Lu2ScAuO6 (P-1)

This crystal was built from Lu3CuO6 (P-1; itself a constructed crystal) by replacing 33.3% of the Lu by Sc in an ordered pattern, then replacing Cu by Au.

Method
Structure relaxed by r2SCAN in the program VASP. Also run on that structure: the hybrid HSE06 (VASP). Relaxed separately: PBEsol (VASP) and the machine-learned potential SevenNet-0.

Computing times, on virtual CPUs of a shared Intel Xeon server
Method | k-points | One run
r2SCAN (VASP) | 8×5×4 | 4 min on 8 CPUs
PBEsol (VASP) | 8×5×4 | 3.4 min on 2 CPUs
mBJ (VASP) | 8×5×4 | 6.1 min on 2 CPUs
MVS (VASP) | 8×5×4 | 6 min on 4 CPUs
revPBE0 (VASP) | 5×3×2 | 9 min on 16 CPUs
HSE06 (VASP) | 5×3×2 | 9.2 min on 16 CPUs
HSE06+BSE (VASP) | 8×5×4 | 61 min on 16 CPUs
SevenNet-0 | n/a | under 1 s on 1 CPU
One run is the wall time to compute the 10-atom cell from scratch, at fixed geometry with those k-points, plus any analysis of its bands, orbitals and charges, which differs between methods. The time of a method with +BSE in its name includes its semilocal bands and screening, but not the run whose gap it borrows.

Optical values are for the mean permittivity over polarisations, from direct transitions, broadened by 0.1 eV or more, and lack excitons, local fields and phonons. They have a k-mesh of their own (12×8×6), which can leave them a few per cent off. For HSE06 they come from the transitions of r2SCAN, all moved by the difference between the direct gaps, which can jump by a few tenths of an eV where that gap changes its k-point or its bands. The onset of absorption is not the band gap. In tests on known crystals, it was typically 23% too low in PBEsol and 8% too low in r2SCAN, but 9% too high with the hybrid HSE06. In tests on transparent crystals, the index at 589 nm was typically 11% too high in PBEsol and 6% too high in r2SCAN, and 3 or 4% off with the hybrid HSE06. In tests on known crystals, the index and extinction at 193 nm were typically 0.1 off, and at times 0.6. A method whose gap is too narrow can find absorption in a crystal that is really transparent at that wavelength.

Structure
The crystal is triclinic (P-1). Its primitive cell in extended XYZ format, in Å:
10
Lattice="-0.0808 -0.0189 3.3926 5.3992 0.1224 0.0594 0.1041 6.8231 -1.4284" pbc="T T T"
O 4.421 1.977 0.068
O 1.002 4.95 1.955
O 1.799 2.789 0.043
O 3.623 4.137 1.98
O 4.124 6.65 0.271
O 1.299 0.277 1.752
Au 0.052 3.412 -0.714
Sc 0 0 0
Lu 2.565 5.099 0.287
Lu 2.858 1.828 1.737

Lu has 7 O at 2.20 to 2.45 Å; Sc has 6 O at 2.10 to 2.20 Å; Au has 4 O at 2.00 Å.

Stability
At 0 K, SevenNet-0 finds no imaginary vibration in a supercell of 40 atoms.

Properties
Property | r2SCAN | HSE06 | PBEsol | SevenNet-0
Band gap (eV) | 2.15 | 3.47 | 1.80 | n/a
Formation energy (eV/atom) | −2.997 | n/a | −2.802 | −2.804
Volume per atom (Å³) | 12.48 | n/a | 12.29 | 12.58
Onset of strong absorption (10 per μm), in eV | 2.90 | 4.09 | 2.60 | n/a
Reflectance at 589 nm (%) | 17.8 | 14.1 | 21.8 | n/a
Refractive index at 589 nm | 2.46 | 2.20 | 2.75 | n/a
Extinction coefficient at 193 nm | 1.11 | 0.36 | 1.39 | n/a

In r2SCAN the gap is indirect; the valence edge is mainly O p and Au d; the conduction edge is mainly Au d and O p.